Relaxed structures: I41/a SrMoO4(001) on Fd-3m Si(100)

1 cell of SrMoO4(001) on 2 of Si(100), with [010] along [001]; the film is strained by +0.7% and +0.7% in the plane and −0.7% along its normal. The learned potential PET-MAD placed the film on the substrate, for up to three pairs of terminations. DFT then relaxed up to 6 Å on each side of the interface, with the rest of the substrate held and the rest of the film rigid, and the same atoms of each slab alone.

The strained slab of I41/a SrMoO4(001) alone (7 Mo, 28 O and 7 Sr atoms), relaxed in r2SCAN+rVV10:
42
Lattice="3.8403 3.8403 0 -3.8403 3.8403 0 0 0 33.6" pbc="T T F"
O -1.688 2.422 7.033
O -2.171 5.262 7.032
Mo -1.93 3.842 8.027
Sr 1.91 3.842 7.993
O -3.454 3.533 8.939
O -0.406 4.152 8.939
O -1.473 1.592 9.923
O 1.453 2.253 9.923
Mo -0.01 1.923 10.884
Sr -0.01 5.763 10.897
O 0.336 0.49 11.867
O -0.354 3.356 11.869
O 2.249 2.399 12.872
O 1.573 5.288 12.871
Sr -1.931 3.843 13.849
Mo 1.909 3.843 13.852
O 0.461 3.508 14.83
O 3.355 4.182 14.829
O -1.458 5.43 15.82
O 1.436 6.102 15.822
Sr -0.01 1.923 16.802
Mo -0.011 5.763 16.799
O 0.327 4.318 17.778
O -0.347 7.208 17.78
O -1.591 2.399 18.774
O -2.267 5.288 18.774
Mo -1.932 3.843 19.754
Sr 1.909 3.843 19.751
O -3.379 3.508 20.732
O -0.485 4.182 20.731
O -1.448 1.577 21.731
O 1.427 2.273 21.734
Mo -0.011 1.923 22.71
Sr -0.01 5.761 22.712
O 0.324 0.462 23.67
O -0.347 3.383 23.671
O 2.224 2.324 24.683
O 1.598 5.362 24.685
Sr -1.93 3.842 25.609
Mo 1.91 3.842 25.599
O 0.479 3.601 26.582
O 3.339 4.084 26.582
